Relaxed surfaces of IrLi2O3 (P21/m)

Miller indices refer to the conventional cell with roughly a = 5.0 Å, b = 8.9 Å, c = 5.1 Å, beta = 108.5°. A slab's termination, or an adsorbate's site, needn't be the most stable one. Unless it was free, the lattice is the bulk crystal's, which may come from another functional.

A (001) slab (8 Ir, 16 Li and 24 O atoms), relaxed in r2SCAN:
48
Lattice="4.9603 0 0 0 8.9053 0 0 0 23.9842" pbc="T T F"
Li 4.411 3.589 7.541
Li 1.431 6.619 7.621
Li 2.082 2.065 7.651
O 0.433 5.119 8.193
O 0.321 2.195 8.375
O 0.495 7.999 8.378
O 2.793 3.66 8.457
O 2.78 0.663 8.561
O 3.041 6.621 8.622
Ir 1.083 0.61 9.534
Ir 1.103 3.728 9.523
Ir 3.863 5.093 9.55
Ir 3.854 8.163 9.576
Li 3.65 2.135 9.658
Li 1.373 6.66 9.857
O 1.848 2.198 10.585
O 2.189 5.094 10.662
O 4.646 6.604 10.706
O 2.15 8.187 10.685
O 4.485 0.719 10.817
O 4.506 3.629 10.793
Li 2.868 0.709 11.976
Li 0.307 2.17 12.007
Li 2.864 3.629 11.96
Li 0.471 5.161 12.008
Li 3.032 6.622 11.977
Li 0.475 8.082 12.024
O 3.814 5.171 13.167
O 3.793 8.082 13.192
O 1.15 0.641 13.322
O 3.654 2.151 13.278
O 1.189 3.734 13.299
O 1.491 6.65 13.399
Li 1.966 2.207 14.128
Li 4.649 6.588 14.326
Ir 4.436 0.641 14.434
Ir 4.445 3.71 14.408
Ir 2.256 5.063 14.45
Ir 2.236 8.18 14.461
O 0.298 2.168 15.362
O 0.559 5.115 15.423
O 0.546 8.113 15.527
O 2.844 3.546 15.606
O 3.018 6.648 15.609
O 2.906 0.666 15.791
Li 1.257 6.517 16.333
Li 1.908 2.166 16.363
Li 3.888 8.041 16.443

A (001) slab with CO added as an adsorbate (1 C, 16 Ir, 32 Li and 49 O atoms), relaxed in r2SCAN with the first 54 atoms held:
98
Lattice="-9.9206 0 0 -4.9603 -8.9053 0 0 0 23.9842" pbc="T T F"
Li -10.469 -5.317 6.291
Li -5.509 -5.317 6.291
Li -12.799 -6.841 6.401
Li -7.839 -6.841 6.401
Li -8.49 -2.286 6.371
Li -3.53 -2.286 6.371
O -9.488 -3.787 6.943
O -4.527 -3.787 6.943
O -9.6 -6.71 7.125
O -4.64 -6.71 7.125
O -9.425 -0.906 7.128
O -4.465 -0.906 7.128
O -12.088 -5.245 7.207
O -7.128 -5.245 7.207
O -12.101 -8.243 7.311
O -7.141 -8.243 7.311
O -6.88 -2.284 7.372
O -1.919 -2.284 7.372
Ir -13.798 -8.295 8.284
Ir -8.837 -8.295 8.284
Ir -8.817 -5.178 8.273
Ir -3.857 -5.178 8.273
Ir -11.018 -3.812 8.3
Ir -6.058 -3.812 8.3
Ir -6.066 -0.743 8.326
Ir -1.106 -0.743 8.326
Li -11.23 -6.77 8.408
Li -6.27 -6.77 8.408
Li -8.548 -2.246 8.607
Li -3.587 -2.246 8.607
O -13.033 -6.708 9.335
O -8.073 -6.708 9.335
O -7.732 -3.812 9.412
O -2.771 -3.812 9.412
O -7.77 -0.718 9.435
O -2.81 -0.718 9.435
O -10.375 -5.276 9.543
O -5.415 -5.276 9.543
O -10.235 -2.302 9.456
O -5.275 -2.302 9.456
O -10.396 -8.187 9.567
O -5.435 -8.187 9.567
Li -12.013 -8.197 10.726
Li -7.052 -8.197 10.726
Li -12.017 -5.276 10.71
Li -7.057 -5.276 10.71
Li -6.888 -2.283 10.727
Li -1.928 -2.283 10.727
Li -9.614 -6.736 10.757
Li -4.653 -6.736 10.757
Li -9.45 -3.744 10.758
Li -4.49 -3.744 10.758
Li -9.445 -0.823 10.774
Li -4.485 -0.823 10.774
O -6.242 -6.797 11.915
O -11.131 -3.778 11.883
O -6.109 -0.827 11.923
O -1.172 -0.824 11.927
O -11.263 -6.744 12.018
O -8.783 -5.161 12.024
O -6.091 -3.755 11.988
O -13.726 -8.226 12.068
O -8.785 -8.248 12.056
O -8.431 -2.23 12.124
O -3.778 -5.054 12.252
O -3.47 -2.242 12.253
Li -7.926 -6.69 12.835
Li -12.932 -6.652 12.905
Li -10.207 -2.269 13.079
Li -5.267 -2.261 13.068
Ir -10.452 -8.247 13.169
Ir -5.473 -8.248 13.153
Ir -10.461 -5.195 13.158
Ir -7.715 -3.835 13.173
Ir -7.671 -0.704 13.187
Ir -2.704 -0.667 13.214
Ir -5.551 -5.188 13.307
Ir -2.617 -3.745 13.302
O -4.695 -6.755 14.149
O -9.652 -6.731 14.098
O -9.413 -3.764 14.142
O -7.267 -5.45 14.255
O -6.899 -2.251 14.297
O -9.322 -0.758 14.267
O -4.401 -0.699 14.297
O -12.002 -5.324 14.412
O -1.791 -2.107 14.36
O -11.971 -8.229 14.526
O -6.992 -8.206 14.533
O -3.933 -3.424 14.77
C -5.025 -4.179 14.919
Li -8.081 -6.771 15.14
Li -8.645 -2.417 15.093
Li -12.966 -6.73 15.152
Li -6.032 -0.898 15.2
Li -0.929 -0.723 15.22
Li -3.368 -1.856 15.371
O -5.531 -4.237 16.026

A (001) slab with CO added as an adsorbate (1 C, 16 Ir, 32 Li and 49 O atoms), relaxed in r2SCAN with the first 54 atoms held:
98
Lattice="-9.9206 0 0 -4.9603 -8.9053 0 0 0 23.9842" pbc="T T F"
Li -10.469 -5.317 6.291
Li -5.509 -5.317 6.291
Li -12.799 -6.841 6.401
Li -7.839 -6.841 6.401
Li -8.49 -2.286 6.371
Li -3.53 -2.286 6.371
O -9.488 -3.787 6.943
O -4.527 -3.787 6.943
O -9.6 -6.71 7.125
O -4.64 -6.71 7.125
O -9.425 -0.906 7.128
O -4.465 -0.906 7.128
O -12.088 -5.245 7.207
O -7.128 -5.245 7.207
O -12.101 -8.243 7.311
O -7.141 -8.243 7.311
O -6.88 -2.284 7.372
O -1.919 -2.284 7.372
Ir -13.798 -8.295 8.284
Ir -8.837 -8.295 8.284
Ir -8.817 -5.178 8.273
Ir -3.857 -5.178 8.273
Ir -11.018 -3.812 8.3
Ir -6.058 -3.812 8.3
Ir -6.066 -0.743 8.326
Ir -1.106 -0.743 8.326
Li -11.23 -6.77 8.408
Li -6.27 -6.77 8.408
Li -8.548 -2.246 8.607
Li -3.587 -2.246 8.607
O -13.033 -6.708 9.335
O -8.073 -6.708 9.335
O -7.732 -3.812 9.412
O -2.771 -3.812 9.412
O -7.77 -0.718 9.435
O -2.81 -0.718 9.435
O -10.375 -5.276 9.543
O -5.415 -5.276 9.543
O -10.235 -2.302 9.456
O -5.275 -2.302 9.456
O -10.396 -8.187 9.567
O -5.435 -8.187 9.567
Li -12.013 -8.197 10.726
Li -7.052 -8.197 10.726
Li -12.017 -5.276 10.71
Li -7.057 -5.276 10.71
Li -6.888 -2.283 10.727
Li -1.928 -2.283 10.727
Li -9.614 -6.736 10.757
Li -4.653 -6.736 10.757
Li -9.45 -3.744 10.758
Li -4.49 -3.744 10.758
Li -9.445 -0.823 10.774
Li -4.485 -0.823 10.774
O -11.215 -6.729 11.937
O -11.068 -3.737 11.882
O -6.11 -3.707 11.93
O -1.204 -0.767 11.87
O -13.767 -8.267 12.045
O -6.299 -6.767 12.016
O -3.808 -5.201 12.038
O -6.113 -0.789 12.038
O -8.732 -5.198 12.051
O -8.437 -2.274 12.148
O -3.472 -2.278 12.187
O -8.787 -8.353 12.263
Li -12.882 -6.738 12.873
Li -7.968 -6.734 12.907
Li -10.21 -2.348 13.044
Ir -10.445 -5.206 13.127
Ir -5.499 -5.206 13.145
Ir -5.503 -8.262 13.175
Ir -7.677 -3.855 13.208
Ir -2.7 -3.883 13.161
Li -5.296 -2.356 13.19
Ir -2.642 -0.818 13.245
Ir -7.737 -0.722 13.193
Ir -10.515 -8.252 13.357
O -4.712 -6.735 14.103
O -9.668 -6.687 14.154
O -4.39 -3.85 14.175
O -9.371 -3.836 14.168
O -1.784 -2.393 14.289
O -9.416 -0.804 14.292
O -12.232 -8.076 14.414
O -7.094 -5.379 14.352
O -12.028 -5.34 14.355
O -6.968 -2.223 14.383
O -7.009 -8.266 14.541
O -3.923 -1.202 14.735
C -4.903 -0.353 14.923
Li -13.087 -6.602 15.117
Li -8.772 -2.446 15.053
Li -8.029 -6.742 15.158
Li -1.112 -0.909 15.212
Li -3.391 -2.875 15.349
Li -7.002 -0.634 15.582
O -5.302 -0.212 16.098

A (001) slab with CO added as an adsorbate (1 C, 16 Ir, 32 Li and 49 O atoms), relaxed in r2SCAN with the first 54 atoms held:
98
Lattice="-9.9206 0 0 -4.9603 -8.9053 0 0 0 23.9842" pbc="T T F"
Li -10.469 -5.317 6.291
Li -5.509 -5.317 6.291
Li -12.799 -6.841 6.401
Li -7.839 -6.841 6.401
Li -8.49 -2.286 6.371
Li -3.53 -2.286 6.371
O -9.488 -3.787 6.943
O -4.527 -3.787 6.943
O -9.6 -6.71 7.125
O -4.64 -6.71 7.125
O -9.425 -0.906 7.128
O -4.465 -0.906 7.128
O -12.088 -5.245 7.207
O -7.128 -5.245 7.207
O -12.101 -8.243 7.311
O -7.141 -8.243 7.311
O -6.88 -2.284 7.372
O -1.919 -2.284 7.372
Ir -13.798 -8.295 8.284
Ir -8.837 -8.295 8.284
Ir -8.817 -5.178 8.273
Ir -3.857 -5.178 8.273
Ir -11.018 -3.812 8.3
Ir -6.058 -3.812 8.3
Ir -6.066 -0.743 8.326
Ir -1.106 -0.743 8.326
Li -11.23 -6.77 8.408
Li -6.27 -6.77 8.408
Li -8.548 -2.246 8.607
Li -3.587 -2.246 8.607
O -13.033 -6.708 9.335
O -8.073 -6.708 9.335
O -7.732 -3.812 9.412
O -2.771 -3.812 9.412
O -7.77 -0.718 9.435
O -2.81 -0.718 9.435
O -10.375 -5.276 9.543
O -5.415 -5.276 9.543
O -10.235 -2.302 9.456
O -5.275 -2.302 9.456
O -10.396 -8.187 9.567
O -5.435 -8.187 9.567
Li -12.013 -8.197 10.726
Li -7.052 -8.197 10.726
Li -12.017 -5.276 10.71
Li -7.057 -5.276 10.71
Li -6.888 -2.283 10.727
Li -1.928 -2.283 10.727
Li -9.614 -6.736 10.757
Li -4.653 -6.736 10.757
Li -9.45 -3.744 10.758
Li -4.49 -3.744 10.758
Li -9.445 -0.823 10.774
Li -4.485 -0.823 10.774
O -11.066 -3.734 11.918
O -6.108 -3.735 11.919
O -6.128 -0.825 11.942
O -1.169 -0.826 11.938
O -11.23 -6.752 12.029
O -6.268 -6.752 12.027
O -3.772 -5.173 12.049
O -13.73 -8.267 12.07
O -8.774 -8.262 12.07
O -8.735 -5.173 12.053
O -8.43 -2.257 12.15
O -3.471 -2.259 12.147
Li -12.914 -6.702 12.89
Li -7.955 -6.702 12.883
Li -10.231 -2.315 13.078
Li -5.271 -2.311 13.081
Ir -10.447 -8.265 13.183
Ir -5.486 -8.267 13.179
Ir -10.438 -5.195 13.16
Ir -5.476 -5.199 13.158
Ir -7.666 -3.843 13.202
Ir -2.702 -3.84 13.196
Ir -7.686 -0.726 13.211
Ir -2.727 -0.725 13.207
O -9.624 -6.737 14.112
O -4.661 -6.742 14.106
O -9.362 -3.79 14.175
O -4.407 -3.784 14.166
O -1.941 -2.254 14.349
O -9.378 -0.793 14.274
O -4.416 -0.792 14.271
O -12.039 -5.357 14.36
O -7.075 -5.358 14.36
O -6.904 -2.258 14.361
O -11.978 -8.238 14.539
O -7.019 -8.236 14.532
Li -12.984 -6.742 15.141
Li -8.014 -6.739 15.118
Li -8.666 -2.386 15.087
Li -3.694 -2.376 15.135
Li -6.03 -0.866 15.2
Li -1.078 -0.861 15.196
C -3.948 -4.064 16.586
O -4.052 -5.161 16.85

A (001) slab with CO added as an adsorbate (1 C, 16 Ir, 32 Li and 49 O atoms), relaxed in r2SCAN with the first 54 atoms held:
98
Lattice="-9.9206 0 0 -4.9603 -8.9053 0 0 0 23.9842" pbc="T T F"
Li -10.469 -5.317 6.291
Li -5.509 -5.317 6.291
Li -12.799 -6.841 6.401
Li -7.839 -6.841 6.401
Li -8.49 -2.286 6.371
Li -3.53 -2.286 6.371
O -9.488 -3.787 6.943
O -4.527 -3.787 6.943
O -9.6 -6.71 7.125
O -4.64 -6.71 7.125
O -9.425 -0.906 7.128
O -4.465 -0.906 7.128
O -12.088 -5.245 7.207
O -7.128 -5.245 7.207
O -12.101 -8.243 7.311
O -7.141 -8.243 7.311
O -6.88 -2.284 7.372
O -1.919 -2.284 7.372
Ir -13.798 -8.295 8.284
Ir -8.837 -8.295 8.284
Ir -8.817 -5.178 8.273
Ir -3.857 -5.178 8.273
Ir -11.018 -3.812 8.3
Ir -6.058 -3.812 8.3
Ir -6.066 -0.743 8.326
Ir -1.106 -0.743 8.326
Li -11.23 -6.77 8.408
Li -6.27 -6.77 8.408
Li -8.548 -2.246 8.607
Li -3.587 -2.246 8.607
O -13.033 -6.708 9.335
O -8.073 -6.708 9.335
O -7.732 -3.812 9.412
O -2.771 -3.812 9.412
O -7.77 -0.718 9.435
O -2.81 -0.718 9.435
O -10.375 -5.276 9.543
O -5.415 -5.276 9.543
O -10.235 -2.302 9.456
O -5.275 -2.302 9.456
O -10.396 -8.187 9.567
O -5.435 -8.187 9.567
Li -12.013 -8.197 10.726
Li -7.052 -8.197 10.726
Li -12.017 -5.276 10.71
Li -7.057 -5.276 10.71
Li -6.888 -2.283 10.727
Li -1.928 -2.283 10.727
Li -9.614 -6.736 10.757
Li -4.653 -6.736 10.757
Li -9.45 -3.744 10.758
Li -4.49 -3.744 10.758
Li -9.445 -0.823 10.774
Li -4.485 -0.823 10.774
O -6.149 -3.758 11.927
O -11.096 -3.736 11.918
O -1.138 -0.779 11.859
O -8.78 -8.238 12.042
O -6.257 -6.734 12.02
O -6.097 -0.856 12.004
O -13.64 -8.332 12.062
O -11.225 -6.806 12.051
O -8.764 -5.181 12.054
O -3.799 -5.207 12.078
O -3.586 -2.352 12.152
O -8.428 -2.271 12.169
Li -12.921 -6.731 12.891
Li -7.963 -6.712 12.892
Li -5.299 -2.388 13.085
Li -10.256 -2.282 13.064
Ir -2.659 -0.7 13.1
Ir -10.424 -8.249 13.216
Ir -5.502 -8.231 13.171
Ir -10.467 -5.197 13.165
Ir -5.506 -5.199 13.172
Ir -7.7 -3.866 13.219
Ir -2.742 -3.841 13.196
Ir -7.676 -0.746 13.241
O -4.723 -6.756 14.137
O -9.624 -6.72 14.132
O -9.404 -3.794 14.167
O -4.431 -3.813 14.206
O -1.968 -2.241 14.3
O -9.396 -0.768 14.27
O -12.063 -5.362 14.363
O -7.111 -5.422 14.354
O -6.938 -2.292 14.386
O -4.261 -0.658 14.473
O -11.946 -8.276 14.585
Li -12.967 -6.774 15.146
Li -8.75 -2.375 15.098
Li -1.209 -0.768 15.188
Li -8.105 -6.698 15.294
Li -3.658 -2.706 15.398
Li -6.168 -1.03 15.469
C -3.913 -0.411 15.803
O -7.961 -8.51 16.069
O -4.556 -1.148 16.597

A (001) slab (16 Ir, 32 Li and 48 O atoms), relaxed in r2SCAN with the first 54 atoms held:
96
Lattice="-9.9206 0 0 -4.9603 -8.9053 0 0 0 23.9842" pbc="T T F"
Li -10.469 -5.317 6.291
Li -5.509 -5.317 6.291
Li -12.799 -6.841 6.401
Li -7.839 -6.841 6.401
Li -8.49 -2.286 6.371
Li -3.53 -2.286 6.371
O -9.488 -3.787 6.943
O -4.527 -3.787 6.943
O -9.6 -6.71 7.125
O -4.64 -6.71 7.125
O -9.425 -0.906 7.128
O -4.465 -0.906 7.128
O -12.088 -5.245 7.207
O -7.128 -5.245 7.207
O -12.101 -8.243 7.311
O -7.141 -8.243 7.311
O -6.88 -2.284 7.372
O -1.919 -2.284 7.372
Ir -13.798 -8.295 8.284
Ir -8.837 -8.295 8.284
Ir -8.817 -5.178 8.273
Ir -3.857 -5.178 8.273
Ir -11.018 -3.812 8.3
Ir -6.058 -3.812 8.3
Ir -6.066 -0.743 8.326
Ir -1.106 -0.743 8.326
Li -11.23 -6.77 8.408
Li -6.27 -6.77 8.408
Li -8.548 -2.246 8.607
Li -3.587 -2.246 8.607
O -13.033 -6.708 9.335
O -8.073 -6.708 9.335
O -7.732 -3.812 9.412
O -2.771 -3.812 9.412
O -7.77 -0.718 9.435
O -2.81 -0.718 9.435
O -10.375 -5.276 9.543
O -5.415 -5.276 9.543
O -10.235 -2.302 9.456
O -5.275 -2.302 9.456
O -10.396 -8.187 9.567
O -5.435 -8.187 9.567
Li -12.013 -8.197 10.726
Li -7.052 -8.197 10.726
Li -12.017 -5.276 10.71
Li -7.057 -5.276 10.71
Li -6.888 -2.283 10.727
Li -1.928 -2.283 10.727
Li -9.614 -6.736 10.757
Li -4.653 -6.736 10.757
Li -9.45 -3.744 10.758
Li -4.49 -3.744 10.758
Li -9.445 -0.823 10.774
Li -4.485 -0.823 10.774
O -11.066 -3.729 11.917
O -6.106 -3.73 11.918
O -6.127 -0.821 11.941
O -1.167 -0.82 11.94
O -11.226 -6.751 12.028
O -6.266 -6.749 12.029
O -3.771 -5.167 12.05
O -13.731 -8.261 12.072
O -8.769 -8.261 12.071
O -8.731 -5.166 12.05
O -8.43 -2.251 12.15
O -3.468 -2.251 12.151
Li -12.914 -6.695 12.88
Li -7.953 -6.694 12.877
Li -10.231 -2.314 13.075
Li -5.272 -2.315 13.076
Ir -10.443 -8.262 13.183
Ir -5.483 -8.261 13.183
Ir -10.436 -5.191 13.159
Ir -5.475 -5.191 13.159
Ir -7.664 -3.838 13.201
Ir -2.703 -3.838 13.201
Ir -7.684 -0.721 13.211
Ir -2.723 -0.721 13.211
O -9.621 -6.734 14.112
O -4.661 -6.733 14.111
O -9.361 -3.785 14.174
O -4.399 -3.787 14.174
O -9.373 -0.788 14.278
O -4.413 -0.789 14.277
O -12.038 -5.358 14.356
O -7.077 -5.354 14.358
O -6.903 -2.252 14.361
O -1.942 -2.252 14.361
O -11.973 -8.235 14.54
O -7.013 -8.234 14.541
Li -12.974 -6.737 15.113
Li -8.013 -6.735 15.113
Li -8.664 -2.382 15.083
Li -3.704 -2.383 15.082
Li -6.034 -0.858 15.193
Li -1.072 -0.858 15.193

A (001) slab (16 Ir, 32 Li and 48 O atoms), relaxed in HSE06+D4 with the first 54 atoms held:
96
Lattice="-9.9206 0 0 -4.9603 -8.9053 0 0 0 23.9842" pbc="T T F"
Li -10.469 -5.317 6.291
Li -5.509 -5.317 6.291
Li -12.799 -6.841 6.401
Li -7.839 -6.841 6.401
Li -8.49 -2.286 6.371
Li -3.53 -2.286 6.371
O -9.488 -3.787 6.943
O -4.527 -3.787 6.943
O -9.6 -6.71 7.125
O -4.64 -6.71 7.125
O -9.425 -0.906 7.128
O -4.465 -0.906 7.128
O -12.088 -5.245 7.207
O -7.128 -5.245 7.207
O -12.101 -8.243 7.311
O -7.141 -8.243 7.311
O -6.88 -2.284 7.372
O -1.919 -2.284 7.372
Ir -13.798 -8.295 8.284
Ir -8.837 -8.295 8.284
Ir -8.817 -5.178 8.273
Ir -3.857 -5.178 8.273
Ir -11.018 -3.812 8.3
Ir -6.058 -3.812 8.3
Ir -6.066 -0.743 8.326
Ir -1.106 -0.743 8.326
Li -11.23 -6.77 8.408
Li -6.27 -6.77 8.408
Li -8.548 -2.246 8.607
Li -3.587 -2.246 8.607
O -13.033 -6.708 9.335
O -8.073 -6.708 9.335
O -7.732 -3.812 9.412
O -2.771 -3.812 9.412
O -7.77 -0.718 9.435
O -2.81 -0.718 9.435
O -10.375 -5.276 9.543
O -5.415 -5.276 9.543
O -10.235 -2.302 9.456
O -5.275 -2.302 9.456
O -10.396 -8.187 9.567
O -5.435 -8.187 9.567
Li -12.013 -8.197 10.726
Li -7.052 -8.197 10.726
Li -12.017 -5.276 10.71
Li -7.057 -5.276 10.71
Li -6.888 -2.283 10.727
Li -1.928 -2.283 10.727
Li -9.614 -6.736 10.757
Li -4.653 -6.736 10.757
Li -9.45 -3.744 10.758
Li -4.49 -3.744 10.758
Li -9.445 -0.823 10.774
Li -4.485 -0.823 10.774
O -11.063 -3.738 11.899
O -6.103 -3.738 11.899
O -6.121 -0.828 11.925
O -1.161 -0.828 11.925
O -13.73 -8.271 12.048
O -8.77 -8.271 12.048
O -11.229 -6.759 12.013
O -6.268 -6.759 12.013
O -8.733 -5.167 12.024
O -3.772 -5.167 12.024
O -8.417 -2.257 12.127
O -3.457 -2.257 12.127
Li -12.929 -6.696 12.813
Li -7.969 -6.696 12.813
Li -10.215 -2.328 13.043
Li -5.255 -2.328 13.043
Ir -10.448 -8.274 13.141
Ir -5.487 -8.274 13.141
Ir -10.441 -5.196 13.117
Ir -5.481 -5.196 13.117
Ir -7.655 -3.849 13.155
Ir -2.695 -3.849 13.155
Ir -7.672 -0.725 13.168
Ir -2.712 -0.725 13.168
O -9.624 -6.745 14.049
O -4.664 -6.745 14.049
O -9.354 -3.793 14.118
O -4.394 -3.793 14.118
O -9.369 -0.794 14.214
O -4.409 -0.794 14.214
O -12.035 -5.361 14.294
O -7.075 -5.361 14.294
O -6.904 -2.259 14.294
O -1.943 -2.259 14.294
O -11.959 -8.257 14.487
O -6.999 -8.257 14.487
Li -12.973 -6.75 15.029
Li -8.012 -6.75 15.029
Li -8.664 -2.391 15.008
Li -3.704 -2.391 15.008
Li -6.018 -0.888 15.128
Li -1.058 -0.888 15.128

A (001) slab with CO added as an adsorbate (1 C, 16 Ir, 32 Li and 49 O atoms), relaxed in HSE06+D4 with the first 54 atoms held:
98
Lattice="-9.9206 0 0 -4.9603 -8.9053 0 0 0 23.9842" pbc="T T F"
Li -10.469 -5.317 6.291
Li -5.509 -5.317 6.291
Li -12.799 -6.841 6.401
Li -7.839 -6.841 6.401
Li -8.49 -2.286 6.371
Li -3.53 -2.286 6.371
O -9.488 -3.787 6.943
O -4.527 -3.787 6.943
O -9.6 -6.71 7.125
O -4.64 -6.71 7.125
O -9.425 -0.906 7.128
O -4.465 -0.906 7.128
O -12.088 -5.245 7.207
O -7.128 -5.245 7.207
O -12.101 -8.243 7.311
O -7.141 -8.243 7.311
O -6.88 -2.284 7.372
O -1.919 -2.284 7.372
Ir -13.798 -8.295 8.284
Ir -8.837 -8.295 8.284
Ir -8.817 -5.178 8.273
Ir -3.857 -5.178 8.273
Ir -11.018 -3.812 8.3
Ir -6.058 -3.812 8.3
Ir -6.066 -0.743 8.326
Ir -1.106 -0.743 8.326
Li -11.23 -6.77 8.408
Li -6.27 -6.77 8.408
Li -8.548 -2.246 8.607
Li -3.587 -2.246 8.607
O -13.033 -6.708 9.335
O -8.073 -6.708 9.335
O -7.732 -3.812 9.412
O -2.771 -3.812 9.412
O -7.77 -0.718 9.435
O -2.81 -0.718 9.435
O -10.375 -5.276 9.543
O -5.415 -5.276 9.543
O -10.235 -2.302 9.456
O -5.275 -2.302 9.456
O -10.396 -8.187 9.567
O -5.435 -8.187 9.567
Li -12.013 -8.197 10.726
Li -7.052 -8.197 10.726
Li -12.017 -5.276 10.71
Li -7.057 -5.276 10.71
Li -6.888 -2.283 10.727
Li -1.928 -2.283 10.727
Li -9.614 -6.736 10.757
Li -4.653 -6.736 10.757
Li -9.45 -3.744 10.758
Li -4.49 -3.744 10.758
Li -9.445 -0.823 10.774
Li -4.485 -0.823 10.774
O -6.243 -6.81 11.9
O -11.116 -3.781 11.864
O -6.099 -0.826 11.911
O -1.162 -0.825 11.907
O -13.717 -8.235 12.045
O -8.78 -8.249 12.034
O -11.261 -6.743 12.009
O -8.775 -5.156 11.999
O -6.084 -3.757 11.969
O -8.415 -2.232 12.103
O -3.777 -5.047 12.216
O -3.453 -2.24 12.215
Li -7.937 -6.685 12.777
Li -12.949 -6.646 12.832
Li -10.185 -2.275 13.047
Li -5.245 -2.263 13.028
Ir -10.452 -8.25 13.129
Ir -5.472 -8.259 13.111
Ir -10.459 -5.191 13.119
Ir -7.701 -3.84 13.132
Ir -7.657 -0.704 13.148
Ir -2.69 -0.666 13.165
Ir -5.559 -5.195 13.254
Ir -2.607 -3.748 13.251
O -9.65 -6.73 14.04
O -4.695 -6.755 14.083
O -9.4 -3.765 14.09
O -7.255 -5.45 14.198
O -6.894 -2.25 14.238
O -9.316 -0.759 14.21
O -4.392 -0.7 14.234
O -1.793 -2.112 14.29
O -11.993 -5.313 14.354
O -11.956 -8.24 14.47
O -6.977 -8.22 14.472
O -3.943 -3.417 14.681
C -5.017 -4.176 14.852
Li -8.64 -2.414 15.02
Li -8.077 -6.78 15.057
Li -12.962 -6.736 15.061
Li -6.011 -0.917 15.135
Li -0.921 -0.75 15.154
Li -3.366 -1.866 15.296
O -5.507 -4.237 15.958
